Relaxed surfaces of TbAlGe2O7 (P21/c)

Miller indices refer to the conventional cell with roughly a = 7.2 Å, b = 6.5 Å, c = 12.7 Å, beta = 117.6°. A slab's termination, or an adsorbate's site, needn't be the most stable one. Unless it was free, the lattice is the bulk crystal's, which may come from another functional.

A (100) slab (12 Al, 24 Ge, 84 O and 12 Tb atoms), relaxed in r2SCAN with the first 52 atoms held:
132
Lattice="6.4796 0 0 0 12.6028 0 0 0 34.2304" pbc="T T F"
O 2.038 1.857 12.947
O 1.201 8.159 12.947
O 1.012 5.226 13.867
O 2.228 11.527 13.867
O 4.251 1.075 14.027
O 5.468 7.377 14.027
O 5.278 4.444 14.947
O 4.441 10.745 14.947
Ge 5.458 1.315 15.302
O 0.35 2.371 15.26
Al 0.643 4.134 15.279
Ge 4.262 7.616 15.302
O 2.89 8.672 15.26
Al 2.597 10.436 15.279
O 2.469 3.545 15.363
O 0.771 9.847 15.363
Tb 2.292 1.185 15.481
Tb 0.948 7.487 15.481
O 3.242 6.198 15.559
O 6.477 12.499 15.559
Ge 3.811 4.52 15.88
Ge 5.908 10.822 15.88
O 4.356 1.693 16.549
O 5.363 7.994 16.549
O 0.761 5.319 16.618
O 2.479 11.62 16.618
O 4.001 4.36 17.613
O 5.718 10.661 17.613
O 2.124 1.684 17.682
O 1.116 7.986 17.682
Ge 0.571 5.158 18.35
Ge 2.668 11.46 18.35
Tb 4.187 2.192 18.75
O 0.003 3.481 18.671
Tb 5.532 8.494 18.75
O 3.237 9.782 18.671
Ge 1.022 2.063 18.929
O 5.709 6.134 18.868
Ge 2.218 8.364 18.929
O 4.011 12.435 18.868
O 6.13 1.007 18.971
Al 3.882 5.544 18.952
O 3.59 7.308 18.971
Al 5.837 11.846 18.952
O 2.038 5.235 19.284
O 1.201 11.536 19.284
O 2.228 2.302 20.204
O 1.012 8.604 20.204
O 4.251 4.453 20.364
O 5.468 10.754 20.364
O 4.441 1.52 21.284
O 5.278 7.821 21.284
O 5.683 3.825 7.807
O 4.036 10.126 7.807
O 2.897 5.113 8.624
O 0.343 11.415 8.624
O 5.251 0.827 8.745
O 4.468 7.129 8.745
Ge 4.346 4.11 8.846
Ge 5.373 10.412 8.846
O 2.314 0.176 8.964
O 0.925 6.478 8.964
Al 0.471 0.499 9.137
Al 2.769 6.8 9.137
O 3.216 2.75 9.19
Tb 0.892 4.095 9.208
O 0.024 9.051 9.19
Tb 2.348 10.396 9.208
Ge 3.732 1.082 9.52
Ge 5.987 7.383 9.52
O 0.729 1.887 10.253
O 5.249 4.642 10.25
O 2.511 8.188 10.253
O 4.471 10.943 10.25
O 3.907 0.942 11.276
O 5.812 7.243 11.276
O 1.109 4.595 11.354
O 2.131 10.896 11.354
Ge 0.576 1.776 12.009
Ge 2.664 8.077 12.009
O 0.005 0.081 12.275
O 3.235 6.383 12.275
Tb 5.507 5.123 12.399
Tb 4.212 11.424 12.399
O 5.7 2.735 12.511
O 4.02 9.037 12.511
Al 3.879 2.15 12.596
Ge 2.217 4.967 12.606
Al 5.84 8.451 12.596
Ge 1.023 11.268 12.606
O 3.585 3.914 12.673
O 6.134 10.215 12.673
Al 2.601 1.227 21.634
Ge 5.457 4.712 21.624
O 0.345 5.765 21.557
Al 0.639 7.529 21.634
Ge 4.263 11.013 21.624
O 2.894 12.066 21.557
O 0.78 0.642 21.719
O 2.46 6.943 21.719
Tb 2.267 4.556 21.831
Tb 0.972 10.858 21.831
O 6.475 3.296 21.956
O 3.245 9.598 21.956
Ge 5.904 1.602 22.222
Ge 3.816 7.903 22.222
O 4.349 5.084 22.877
O 5.371 11.385 22.877
O 2.573 2.436 22.955
O 0.667 8.737 22.955
O 5.751 1.491 23.978
O 2.009 5.037 23.98
O 3.968 7.792 23.978
O 1.231 11.339 23.98
Ge 2.748 2.295 24.71
Ge 0.492 8.597 24.71
O 3.263 0.627 25.041
Tb 4.132 5.584 25.023
O 6.456 6.929 25.041
Tb 5.588 11.885 25.023
Al 6.009 2.879 25.094
Al 3.71 9.18 25.094
O 4.165 3.201 25.266
O 5.554 9.503 25.266
Ge 1.107 5.569 25.385
Ge 2.133 11.87 25.385
O 1.228 2.55 25.486
O 2.011 8.852 25.486
O 6.137 4.566 25.606
O 3.583 10.867 25.606
O 2.443 5.854 26.423
O 0.796 12.155 26.423

A (100) slab (8 Al, 16 Ge, 56 O and 8 Tb atoms), relaxed in r2SCAN+rVV10:
88
Lattice="6.4735 0 0 0 12.5365 0 0 0 27.8336" pbc="T T F"
O 5.69 3.793 7.808
O 4.02 10.061 7.808
O 2.902 5.095 8.589
O 0.335 11.363 8.589
O 5.229 0.832 8.726
O 4.482 7.101 8.726
Ge 4.348 4.094 8.836
Ge 5.362 10.362 8.836
O 2.296 0.182 8.947
O 0.94 6.45 8.947
Al 0.454 0.508 9.112
Al 2.782 6.776 9.112
O 3.202 2.751 9.199
Tb 0.901 4.083 9.206
O 0.035 9.019 9.199
Tb 2.336 10.351 9.206
Ge 3.714 1.078 9.509
Ge 5.997 7.346 9.509
O 0.712 1.889 10.235
O 5.238 4.644 10.237
O 2.525 8.157 10.235
O 4.472 10.912 10.237
O 3.872 0.934 11.26
O 5.838 7.203 11.26
O 1.088 4.573 11.36
O 2.149 10.842 11.36
Ge 0.539 1.788 11.988
Ge 2.698 8.057 11.988
O 6.469 0.087 12.264
O 3.241 6.356 12.264
Tb 5.476 5.113 12.395
Tb 4.235 11.381 12.395
O 5.647 2.735 12.476
O 4.063 9.003 12.476
Al 3.828 2.143 12.57
Ge 2.19 4.964 12.611
Al 5.883 8.412 12.57
Ge 1.047 11.232 12.611
O 3.549 3.903 12.682
O 6.161 10.171 12.682
O 1.988 1.865 12.938
O 1.248 8.133 12.938
O 0.993 5.25 13.877
O 2.244 11.518 13.877
O 4.23 1.019 13.957
O 5.481 7.287 13.957
O 5.225 4.403 14.895
O 4.485 10.671 14.895
Ge 5.427 1.304 15.223
O 0.313 2.365 15.152
Ge 4.283 7.573 15.223
O 2.924 8.634 15.152
Al 0.591 4.125 15.264
Al 2.646 10.393 15.264
Tb 2.239 1.155 15.439
O 2.41 3.533 15.357
Tb 0.998 7.424 15.439
O 0.827 9.802 15.357
O 3.232 6.181 15.569
O 0.005 12.449 15.569
Ge 3.775 4.48 15.846
Ge 5.935 10.748 15.846
O 4.325 1.695 16.474
O 5.386 7.963 16.474
O 0.635 5.334 16.574
O 2.602 11.602 16.574
O 2.001 1.624 17.596
O 3.948 4.379 17.599
O 1.235 7.893 17.596
O 5.762 10.647 17.599
Ge 0.477 5.19 18.325
Ge 2.76 11.458 18.325
Tb 4.138 2.186 18.627
O 6.438 3.518 18.635
Tb 5.572 8.454 18.627
O 3.272 9.786 18.635
Al 3.691 5.76 18.722
Al 6.019 12.028 18.722
O 5.533 6.086 18.886
O 4.177 12.354 18.886
Ge 1.111 2.174 18.998
Ge 2.125 8.442 18.998
O 1.992 5.436 19.107
O 1.245 11.704 19.107
O 6.139 1.174 19.245
O 3.572 7.442 19.245
O 2.453 2.475 20.026
O 0.784 8.744 20.026

A (10-1) slab (8 Al, 16 Ge, 56 O and 8 Tb atoms), relaxed in r2SCAN+rVV10:
88
Lattice="6.4735 0 0 0 11.1746 0 0 0 30.3342" pbc="T T F"
O 1.039 8.055 7.797
O 4.375 8.196 7.844
Al 2.699 8.029 8.426
O 0.547 4.974 8.573
Ge 5.974 8.419 8.585
O 4.09 0.683 8.771
O 3.446 4.176 9.326
O 6.329 10.039 9.27
Ge 1.942 4.932 9.571
Ge 5.401 0.298 9.808
O 2.719 6.655 9.752
O 2.567 9.133 9.817
Tb 5.347 5.046 9.967
O 5.775 7.369 10.019
Tb 2.398 0.194 10.075
O 0.35 1.306 10.2
O 1.014 4.434 11.066
Ge 2.564 7.936 11.113
O 4.496 0.066 11.296
O 2.416 2.112 11.264
O 5.269 3.115 11.326
Al 0.635 2.656 11.423
Al 5.812 7.724 11.772
O 1.192 7.323 11.963
O 3.998 8.203 12.039
O 2.158 10.403 12.14
Ge 3.813 2.614 12.156
O 5.399 5.992 12.255
O 6.11 9.166 12.787
O 3.244 4.178 12.862
O 0.697 2.859 13.221
Tb 4.222 10.322 13.308
Ge 1.019 10.045 13.372
O 4.027 1.558 13.529
Tb 0.95 5.255 13.478
Ge 4.246 5.473 13.513
O 0 0.193 13.943
O 2.866 6.352 14.058
Ge 0.573 1.78 14.592
O 2.218 9.535 14.577
O 5.377 5.131 14.735
O 0.757 7.287 14.741
O 4.42 8.252 14.949
Al 2.577 7.804 15.042
Al 3.897 1.757 15.292
O 2.053 1.309 15.386
O 5.716 2.274 15.593
O 1.097 4.43 15.599
Ge 5.9 7.781 15.742
O 4.256 0.026 15.757
O 3.608 3.209 16.277
O 0 9.368 16.391
Ge 2.227 4.088 16.821
O 2.446 8.003 16.805
Tb 5.523 4.306 16.856
Tb 2.251 10.414 17.026
Ge 5.455 10.69 16.962
O 5.776 6.702 17.113
O 0.363 0.395 17.547
O 3.23 5.383 17.472
O 1.075 3.569 18.079
Ge 2.661 6.947 18.178
O 4.316 10.333 18.194
O 2.475 1.358 18.295
O 5.282 2.238 18.372
Al 0.662 1.837 18.562
Al 5.838 6.905 18.912
O 1.204 6.446 19.008
O 1.978 9.495 19.038
O 4.057 7.449 19.07
Ge 3.91 1.625 19.222
O 5.46 5.127 19.269
O 6.124 8.255 20.134
O 0.698 2.192 20.315
Tb 4.076 9.367 20.259
Tb 1.127 4.515 20.368
O 3.906 0.428 20.517
Ge 1.073 9.263 20.526
O 3.754 2.906 20.583
Ge 4.531 4.629 20.763
O 3.027 5.385 21.008
O 0.145 10.696 21.064
O 2.384 8.878 21.564
Ge 0.499 1.142 21.749
O 5.926 4.587 21.761
Al 3.775 1.532 21.908
O 2.099 1.366 22.49
O 5.435 1.506 22.538

A (10-4) slab (16 Al, 32 Ge, 112 O and 16 Tb atoms), relaxed in r2SCAN+rVV10 with the first 80 atoms held:
176
Lattice="6.4735 0 0 0 25.137 0 0 0 28.2668" pbc="T T F"
O 3.585 7.247 11.833
O 6.126 19.816 11.833
Al 0.651 4.624 11.92
Al 2.586 17.193 11.92
O 5.456 12.166 12.029
O 4.255 24.734 12.029
O 4.01 2.308 12.073
Tb 0.954 10.726 12.086
O 5.7 14.877 12.073
Tb 2.283 23.295 12.086
Ge 4.256 10.872 12.237
Ge 5.454 23.44 12.237
Ge 3.81 4.032 12.276
O 5.284 4.961 12.263
Ge 5.9 16.6 12.276
O 4.427 17.529 12.263
O 1.108 8.508 12.554
O 5.365 9.622 12.58
O 2.129 21.077 12.554
O 4.345 22.191 12.58
O 2.047 0.601 12.87
Ge 0.573 1.53 12.858
Ge 2.217 7.259 12.897
O 1.19 13.17 12.87
Ge 2.664 14.099 12.858
Ge 1.019 19.827 12.897
Tb 5.52 7.404 13.048
Tb 4.19 19.973 13.048
O 0.773 3.254 13.061
O 1.018 5.965 13.104
O 2.463 15.822 13.061
O 2.219 18.533 13.104
Al 3.888 0.938 13.214
Al 5.823 13.506 13.214
O 2.889 10.883 13.3
O 0.348 23.452 13.3
O 5.708 0.98 13.817
O 4.003 13.548 13.817
O 3.216 4.3 13.956
O 0.02 16.869 13.956
O 3.257 7.466 14.311
O 6.453 20.034 14.311
O 0.766 10.786 14.45
O 2.471 23.355 14.45
O 3.585 0.883 14.966
O 6.126 13.451 14.966
Al 2.586 10.828 15.053
Al 0.651 23.397 15.053
Tb 0.954 4.362 15.219
O 5.456 5.801 15.163
O 5.7 8.512 15.206
Tb 2.283 16.93 15.219
O 4.255 18.37 15.163
O 4.01 21.081 15.206
Ge 4.256 4.507 15.37
Ge 5.9 10.236 15.409
O 4.427 11.165 15.397
Ge 5.454 17.076 15.37
Ge 3.81 22.804 15.409
O 5.284 23.733 15.397
O 1.108 2.144 15.687
O 5.365 3.258 15.713
O 2.129 14.712 15.687
O 4.345 15.826 15.713
Ge 2.217 0.894 16.03
O 1.19 6.805 16.003
Ge 2.664 7.734 15.991
Ge 1.019 13.463 16.03
O 2.047 19.374 16.003
Ge 0.573 20.303 15.991
Tb 5.52 1.04 16.181
O 2.463 9.458 16.194
O 2.219 12.169 16.237
Tb 4.19 13.608 16.181
O 0.773 22.026 16.194
O 1.018 24.737 16.237
Al 5.823 7.142 16.347
Al 3.888 19.71 16.347
O 2.889 4.519 16.434
O 0.348 17.087 16.434
O 0.409 4.74 7.76
O 2.828 17.308 7.76
O 2.307 10.675 8.153
O 0.93 23.243 8.153
O 5.441 11.185 8.635
O 4.269 23.754 8.635
O 6.106 0.576 8.774
O 3.605 13.145 8.774
Ge 5.604 4.569 8.905
Al 0.723 10.911 8.888
Ge 4.107 17.138 8.905
Al 2.514 23.479 8.888
O 4.476 3.23 9.039
Tb 2.259 4.406 9.033
Ge 3.839 10.446 9.003
O 5.234 15.798 9.039
Tb 0.978 16.975 9.033
Ge 5.872 23.014 9.003
O 4.263 5.772 9.06
O 4.199 8.756 9.145
O 5.447 18.34 9.06
O 5.511 21.324 9.145
O 2.174 2.172 9.319
O 1.063 14.74 9.319
Ge 1.002 0.964 9.719
O 2.061 6.982 9.716
Ge 2.235 13.532 9.719
O 1.175 19.55 9.716
Tb 4.308 1.21 9.908
Tb 5.402 13.778 9.908
Al 3.971 7.259 9.998
O 0.971 12.266 10.034
Al 5.74 19.828 9.998
O 2.266 24.835 10.034
O 0.688 9.608 10.086
O 2.549 22.176 10.086
O 0.304 4.409 10.238
Ge 0.76 7.919 10.246
O 2.933 16.977 10.238
Ge 2.476 20.487 10.246
O 5.789 7.194 10.736
O 3.321 10.819 10.742
O 3.921 19.762 10.736
O 6.389 23.388 10.742
O 0.017 1.331 11.178
O 3.22 13.899 11.178
O 2.477 4.584 11.324
O 0.76 17.152 11.324
O 3.997 7.182 16.943
O 5.714 19.751 16.943
O 6.456 10.435 17.089
O 3.254 23.004 17.089
O 3.152 0.947 17.525
O 0.684 4.572 17.531
O 0.085 13.515 17.525
O 2.552 17.141 17.531
Ge 5.713 3.847 18.021
O 6.169 7.357 18.029
Ge 3.997 16.416 18.021
O 3.541 19.926 18.029
O 5.786 2.158 18.181
O 4.208 12.068 18.233
O 3.925 14.727 18.181
O 5.503 24.637 18.233
Al 2.503 4.507 18.269
Al 0.734 17.075 18.269
Tb 2.166 10.556 18.359
Tb 1.071 23.125 18.359
Ge 5.472 10.802 18.548
Ge 4.239 23.371 18.548
O 4.412 4.784 18.55
O 5.298 17.353 18.55
O 4.299 9.594 18.947
O 5.411 22.163 18.947
O 2.275 3.01 19.122
O 0.962 15.579 19.122
O 2.21 5.994 19.206
Tb 4.215 7.36 19.234
O 1.997 8.536 19.228
O 1.026 18.563 19.206
Tb 5.495 19.928 19.234
O 1.239 21.105 19.228
Ge 2.635 1.32 19.264
Ge 0.602 13.889 19.264
Al 5.751 0.855 19.379
Ge 0.87 7.197 19.362
Al 3.96 13.424 19.379
Ge 2.367 19.765 19.362
O 0.368 11.19 19.492
O 2.869 23.758 19.492
O 1.032 0.581 19.632
O 2.205 13.149 19.632
O 4.167 1.091 20.114
O 5.544 13.66 20.114
O 6.065 7.026 20.506
O 3.645 19.595 20.506

A (101) slab (12 Al, 24 Ge, 84 O and 12 Tb atoms), relaxed in r2SCAN+rVV10 with the first 66 atoms held:
132
Lattice="6.4735 0 0 0 17.0325 0 0 0 30.7117" pbc="T T F"
Tb 4.19 15.437 12.071
O 5.284 4.468 12.314
O 3.216 6.285 12.257
Ge 1.019 15.355 12.264
O 5.365 8.31 12.527
O 5.7 11.161 12.517
O 4.255 0.979 12.715
O 6.126 14.381 12.692
Al 0.651 4.285 12.758
Ge 2.664 12.188 12.924
O 2.471 3.746 13.034
O 4.003 13.286 13.054
Ge 3.81 4.844 13.164
Al 5.823 12.748 13.329
O 0.348 2.651 13.396
O 2.219 16.054 13.373
O 0.773 5.872 13.571
O 1.108 8.723 13.561
Ge 5.454 1.678 13.824
O 3.257 10.748 13.831
O 1.19 12.564 13.774
Tb 2.283 1.596 14.017
Tb 5.52 9.611 14.383
O 0.02 0.458 14.569
Ge 2.217 9.529 14.576
O 4.427 15.675 14.626
O 4.345 2.484 14.839
O 4.01 5.335 14.829
O 3.585 8.555 15.004
O 5.456 12.185 15.027
Al 2.586 15.491 15.07
Ge 0.573 6.362 15.236
O 0.766 14.952 15.346
O 5.708 7.46 15.366
Ge 5.9 16.051 15.476
Al 3.888 6.922 15.641
O 1.018 10.227 15.685
O 2.889 13.857 15.708
O 2.463 0.045 15.883
O 2.129 2.896 15.873
O 6.453 4.922 16.143
O 2.047 6.738 16.086
Ge 4.256 12.884 16.136
Tb 0.954 12.802 16.329
Tb 4.19 3.784 16.695
Ge 1.019 3.702 16.888
O 5.284 9.848 16.938
O 3.216 11.664 16.881
O 5.7 16.541 17.141
O 5.365 13.69 17.15
O 6.126 2.729 17.316
O 4.255 6.358 17.339
Al 0.651 9.664 17.382
Ge 2.664 0.535 17.548
O 4.003 1.634 17.678
O 2.471 9.126 17.658
Ge 3.81 10.224 17.788
Al 5.823 1.095 17.953
O 2.219 4.401 17.997
O 0.348 8.031 18.02
O 0.773 11.251 18.195
O 1.108 14.102 18.185
O 1.19 0.911 18.398
Ge 5.454 7.057 18.448
O 3.257 16.128 18.455
Tb 2.283 6.975 18.641
O 5.329 16.15 7.819
O 2.419 15.366 8.234
O 3.976 12.543 8.266
Al 0.582 15.892 8.325
O 0.324 14.091 8.425
O 0.75 3.93 8.782
Ge 3.963 15.969 8.842
Ge 5.365 13.207 9
O 0.942 0.332 9.122
O 3.374 5.512 9.415
Tb 2.214 13.268 9.433
Ge 2.135 4.352 9.726
Tb 5.365 4.438 9.949
O 4.452 14.478 9.923
O 6.43 12.185 9.988
O 3.369 3.067 10.114
O 4.427 10.196 10.158
O 3.847 16.966 10.248
O 5.605 6.732 10.457
O 0.905 9.675 10.558
Ge 0.528 1.006 10.654
O 5.623 2.068 10.672
Al 2.729 10.003 10.683
Ge 5.943 10.641 10.846
Al 3.768 1.585 10.978
O 2.886 8.306 10.964
O 1.041 4.915 11.123
O 2.497 11.705 11.233
O 2.135 14.564 11.203
Ge 4.33 7.4 11.423
O 6.402 16.541 11.541
O 1.978 1.325 11.58
Tb 0.957 7.3 11.738
Tb 5.517 15.113 18.973
O 4.496 4.054 19.132
O 0.072 5.871 19.17
Ge 2.143 15.012 19.289
O 4.339 7.849 19.509
O 3.977 10.707 19.479
O 5.432 0.465 19.589
Al 2.705 3.795 19.733
O 3.588 14.107 19.748
Ge 0.531 11.771 19.866
O 0.851 3.311 20.04
Al 3.744 12.409 20.029
Ge 5.945 4.373 20.058
O 5.569 12.737 20.153
O 0.868 15.68 20.255
O 2.627 5.446 20.464
O 3.104 2.313 20.597
O 2.047 12.216 20.554
O 0.044 10.227 20.723
Tb 1.108 0.942 20.763
O 2.022 7.934 20.789
Ge 4.338 1.028 20.986
Tb 4.26 9.144 21.279
O 3.099 16.9 21.296
O 5.532 5.048 21.589
Ge 1.109 9.205 21.712
O 5.723 1.45 21.93
Ge 2.511 6.443 21.87
O 6.15 8.321 22.287
Al 5.891 6.52 22.387
O 2.497 9.869 22.446
O 4.054 7.047 22.478
O 1.144 6.262 22.893

A (001) slab (4 Al, 8 Ge, 28 O and 4 Tb atoms), relaxed in r2SCAN+rVV10 with the first 18 atoms held:
44
Lattice="6.4735 0 0 0 7.0939 0 0 0 27.8634" pbc="T T F"
Ge 2.217 1.131 11.658
O 1.018 2.384 12.043
O 3.216 4.253 12.014
O 3.585 0.672 12.617
O 5.284 2.913 13.241
O 0.773 4.796 13.28
O 5.708 0.077 13.606
Ge 3.81 3.752 13.641
Al 0.651 3.063 13.698
Ge 0.573 6.253 14.223
Al 3.888 6.942 14.165
O 2.471 2.835 14.258
O 4.01 5.209 14.584
O 2.047 7.092 14.622
O 0.348 2.24 15.246
O 4.255 0.528 15.82
O 6.453 5.752 15.849
Ge 5.454 1.781 16.205
O 4.257 6.691 8.016
O 0.943 6.255 8.61
Ge 5.792 6.972 8.806
Al 2.705 6.736 8.927
O 6.082 1.433 9.386
O 2.852 5.097 9.695
O 2.947 1.045 10.057
O 5.333 6.14 10.516
O 5.539 3.57 10.577
Ge 4.268 4.7 10.632
Tb 0.945 4.837 10.965
Tb 5.528 1.288 11.494
O 1.061 6.919 11.672
O 4.297 3.086 16.191
Tb 2.292 1.624 16.37
Tb 4.182 5.168 16.899
Ge 1.031 5.306 17.231
O 2.096 3.865 17.347
O 2.302 6.435 17.286
O 6.183 1.866 17.807
O 6.089 4.908 18.169
O 2.845 1.479 18.477
Al 5.942 3.269 18.936
Ge 2.555 3.034 19.057
O 4.18 3.751 19.254
O 1.02 3.315 19.848

A (100) slab (12 Al, 24 Ge, 84 O and 12 Tb atoms), relaxed in r2SCAN+rVV10 with the first 52 atoms held:
132
Lattice="6.4735 0 0 0 12.5365 0 0 0 34.1158" pbc="T T F"
O 2.047 1.846 12.947
O 1.19 8.114 12.947
O 1.018 5.237 13.861
O 2.219 11.506 13.861
O 4.255 1.031 13.972
O 5.456 7.299 13.972
O 5.284 4.423 14.886
O 4.427 10.691 14.886
O 0.348 2.334 15.222
Al 0.651 4.088 15.232
O 2.889 8.603 15.222
Al 2.586 10.356 15.232
Ge 5.454 1.272 15.261
O 2.471 3.486 15.289
Ge 4.256 7.54 15.261
O 0.766 9.754 15.289
Tb 2.283 1.124 15.41
Tb 0.954 7.393 15.41
O 3.216 6.132 15.503
O 0.02 12.4 15.503
Ge 3.81 4.459 15.815
Ge 5.9 10.727 15.815
O 4.345 1.646 16.501
O 5.365 7.915 16.501
O 0.773 5.263 16.573
O 2.463 11.531 16.573
O 4.01 4.3 17.543
O 5.7 10.568 17.543
O 2.129 1.649 17.615
O 1.108 7.917 17.615
Ge 0.573 5.105 18.301
Ge 2.664 11.373 18.301
O 6.453 3.432 18.612
O 3.257 9.7 18.612
Tb 4.19 2.171 18.706
Tb 5.52 8.439 18.706
O 5.708 6.078 18.827
O 4.003 12.346 18.827
O 6.126 0.961 18.894
Ge 1.019 2.023 18.855
Al 3.888 5.476 18.884
O 3.585 7.229 18.894
Ge 2.217 8.292 18.855
Al 5.823 11.744 18.884
O 2.047 5.141 19.229
O 1.19 11.409 19.229
O 2.219 2.264 20.144
O 1.018 8.532 20.144
O 4.255 4.326 20.254
O 5.456 10.594 20.254
O 4.427 1.449 21.169
O 5.284 7.718 21.169
O 5.683 3.817 7.803
O 4.027 10.085 7.803
O 2.896 5.107 8.607
O 0.341 11.376 8.607
O 5.248 0.853 8.731
O 4.462 7.121 8.731
Ge 4.346 4.109 8.839
Ge 5.364 10.378 8.839
O 2.311 0.191 8.956
O 0.926 6.459 8.956
Al 0.47 0.52 9.127
Al 2.767 6.788 9.127
O 3.207 2.759 9.189
Tb 0.897 4.089 9.202
O 0.03 9.027 9.189
Tb 2.34 10.358 9.202
Ge 3.729 1.092 9.509
Ge 5.981 7.361 9.509
O 0.734 1.903 10.246
O 5.245 4.646 10.242
O 2.503 8.171 10.246
O 4.465 10.914 10.242
O 3.905 0.955 11.26
O 5.806 7.223 11.26
O 1.102 4.578 11.353
O 2.135 10.846 11.353
Ge 0.584 1.795 12.001
Ge 2.652 8.063 12.001
O 0.002 0.104 12.253
O 3.234 6.372 12.253
Tb 5.499 5.127 12.397
Tb 4.211 11.396 12.397
O 5.699 2.745 12.508
O 4.011 9.014 12.508
Al 3.883 2.154 12.58
Ge 2.216 4.964 12.594
Al 5.827 8.422 12.58
Ge 1.021 11.233 12.594
O 3.581 3.911 12.655
O 6.129 10.179 12.655
Al 2.591 1.141 21.536
Ge 5.452 4.599 21.522
O 0.344 5.652 21.461
Al 0.646 7.409 21.536
Ge 4.258 10.867 21.522
O 2.892 11.921 21.461
O 0.774 0.55 21.607
O 2.462 6.818 21.607
Tb 2.262 4.436 21.719
Tb 0.974 10.704 21.719
O 6.471 3.191 21.863
O 3.239 9.459 21.863
Ge 5.889 1.5 22.115
Ge 3.821 7.768 22.115
O 4.338 4.986 22.763
O 5.372 11.254 22.763
O 2.569 2.34 22.856
O 0.668 8.609 22.856
O 5.74 1.393 23.87
O 2.008 4.918 23.874
O 3.97 7.661 23.87
O 1.228 11.186 23.874
Ge 2.744 2.203 24.607
Ge 0.492 8.471 24.607
O 3.267 0.536 24.926
Tb 4.134 5.474 24.914
O 6.443 6.805 24.926
Tb 5.576 11.742 24.914
Al 6.004 2.775 24.989
Al 3.706 9.043 24.989
O 4.163 3.104 25.16
O 5.547 9.372 25.16
Ge 1.109 5.454 25.276
Ge 2.127 11.722 25.276
O 1.226 2.442 25.385
O 2.011 8.71 25.385
O 6.133 4.456 25.509
O 3.577 10.724 25.509
O 2.447 5.746 26.313
O 0.79 12.014 26.313

A (102) slab (12 Al, 24 Ge, 84 O and 12 Tb atoms), relaxed in r2SCAN+rVV10:
132
Lattice="6.4735 0 0 0 22.8843 0 0 0 25.4986" pbc="T T F"
O 0.934 3.195 7.711
O 2.303 14.637 7.711
O 4.221 9.508 7.795
O 5.489 20.95 7.795
O 0.689 8.845 8.294
Al 2.502 9.317 8.343
O 2.548 20.287 8.294
Al 0.735 20.759 8.343
O 3.464 4.919 8.465
O 6.247 16.361 8.465
Ge 2.225 3.667 8.736
Ge 1.011 15.109 8.736
O 5.681 5.977 8.848
O 2.738 7.587 8.8
Ge 5.592 9.436 8.846
O 4.03 17.419 8.848
O 0.499 19.029 8.8
Ge 4.118 20.878 8.846
Tb 5.533 3.666 8.879
O 2.196 10.942 8.863
Tb 4.178 15.108 8.879
O 1.041 22.385 8.863
O 3.467 2.459 9.185
O 6.244 13.902 9.185
Ge 4.113 6.602 9.325
Ge 5.597 18.044 9.325
O 5.698 1.551 9.942
O 4.012 12.994 9.942
O 1.087 4.368 9.966
Tb 0.889 6.957 9.981
O 5.735 10.785 9.981
O 2.15 15.81 9.966
Tb 2.348 18.399 9.981
O 3.975 22.227 9.981
O 5.167 8.143 10.075
O 4.543 19.585 10.075
Ge 0.576 0.463 10.193
Ge 2.661 11.905 10.193
Al 3.822 1.099 10.32
Al 5.888 12.541 10.32
O 3.309 6.194 10.88
O 6.401 17.637 10.88
O 2.025 1.076 10.982
O 1.211 12.518 10.982
O 5.243 4.163 11.177
O 4.468 15.605 11.177
O 1.04 8.765 11.343
O 2.197 20.207 11.343
O 3.264 10.749 11.451
O 6.447 22.192 11.451
Al 0.682 4.142 11.684
Al 2.554 15.585 11.684
Ge 3.783 4.811 11.888
Ge 5.928 16.253 11.888
O 0.754 5.89 12.047
O 2.482 17.332 12.047
O 2.469 3.695 12.125
Tb 5.471 9.749 12.149
O 0.768 15.137 12.125
Tb 4.239 21.192 12.149
O 4.233 0.96 12.156
O 5.477 12.402 12.156
Ge 2.169 9.644 12.308
Ge 1.068 21.086 12.308
O 0.306 2.699 12.63
O 2.931 14.141 12.63
O 3.542 8.744 12.868
O 6.168 20.186 12.868
Ge 5.406 1.798 13.19
Ge 4.304 13.24 13.19
Tb 2.234 1.693 13.349
O 0.997 10.482 13.342
Tb 1.003 13.135 13.349
O 2.24 21.924 13.342
O 5.705 7.747 13.373
O 4.005 19.19 13.373
O 3.991 5.553 13.452
O 5.719 16.995 13.452
Ge 0.546 6.631 13.611
Ge 2.691 18.073 13.611
Al 3.919 7.3 13.815
Al 5.791 18.742 13.815
O 0.027 0.693 14.048
O 3.21 12.135 14.048
O 4.277 2.677 14.155
O 5.434 14.119 14.155
O 2.006 7.279 14.321
O 1.231 18.721 14.321
O 5.262 10.367 14.516
O 4.448 21.809 14.516
O 0.073 5.248 14.618
O 3.164 16.69 14.618
Al 0.585 10.343 15.179
Al 2.652 21.786 15.179
Ge 3.813 10.979 15.306
Ge 5.897 22.422 15.306
O 1.931 3.299 15.423
O 1.306 14.741 15.423
O 2.499 0.657 15.517
Tb 4.126 4.485 15.518
O 4.324 7.075 15.533
O 0.738 12.099 15.517
Tb 5.585 15.927 15.518
O 5.387 18.517 15.533
O 2.461 9.891 15.556
O 0.776 21.333 15.556
Ge 0.877 4.84 16.174
Ge 2.36 16.282 16.174
O 0.23 8.983 16.313
O 3.007 20.425 16.313
O 5.433 0.5 16.636
Tb 2.296 7.776 16.62
O 4.278 11.942 16.636
Tb 0.941 19.218 16.62
Ge 2.356 2.006 16.652
O 5.975 3.855 16.699
O 2.444 5.465 16.65
Ge 0.881 13.448 16.652
O 3.736 15.297 16.699
O 0.793 16.907 16.65
Ge 5.462 7.775 16.763
Ge 4.248 19.217 16.763
O 0.227 6.524 17.033
O 3.01 17.966 17.033
Al 5.739 2.125 17.155
O 3.925 2.597 17.205
Al 3.971 13.567 17.155
O 5.785 14.039 17.205
O 0.985 1.934 17.703
O 2.252 13.376 17.703
O 4.171 8.247 17.787
O 5.54 19.69 17.787
